PdIn2Br4Cl2 (I4/mmm)

PdIn2Br4Cl2 was modelled from PdTl2Cl6 (Fm-3m; itself a constructed crystal) by replacing 66.7% of the Cl by Br in an ordered pattern, then replacing Tl by In.

How was it computed?
The geometry is from PBEsol (GPAW, 550 eV cutoff) under symmetry constraints. Values from the machine-learned potential PET-OMAD-S and r2SCAN (VASP) follow a separate relaxation.

Computing times, on virtual CPUs of a shared Intel Xeon server
Method | k-points | One run
PBEsol (GPAW) | 5×5×5 | 3.2 min on 2 CPUs
r2SCAN (VASP) | 5×5×5 | not given
MVS (VASP) | 5×5×5 | not given
PET-OMAD-S | n/a | under 1 s on 1 CPU
One run is the wall time to compute the 9-atom cell from scratch, at fixed geometry with those k-points, plus any analysis of its bands, orbitals and charges, which differs between methods.

A machine-learned potential finds that this structure, once disturbed, distorts and gains at least 5 meV per atom. The formation energy's elemental references include the Br2 molecule.

What does the calculation predict?
Property | Method and value
Formation energy (eV/atom) | PBEsol gives −0.608, PET-OMAD-S gives −0.606, r2SCAN gives −0.707
Volume per atom (Å³) | PBEsol gives 26.61, PET-OMAD-S gives 26.44, r2SCAN gives 28.72

It has no band gap in PBEsol.

What is known of its stability?
At 0 K, PET-OMAD-S finds it unstable, with imaginary vibration at the zone centre (down to 38i cm⁻¹).

Where are the atoms?
The crystal is tetragonal (I4/mmm). Its primitive cell in extended XYZ format, in Å:
9
Lattice="0 4.9893 4.9893 4.8098 0 4.9893 4.8098 4.9893 0" pbc="T T T"
Cl 2.313 4.989 4.989
Cl 7.307 4.989 4.989
Br 4.81 2.468 4.989
Br 4.81 7.511 4.989
Br 4.81 4.989 2.468
Br 4.81 4.989 7.511
Pd 0 0 0
In 2.405 2.495 2.495
In 7.215 7.484 7.484

Pd has 4 Br at 2.47 and 2 Cl at 2.31 Å.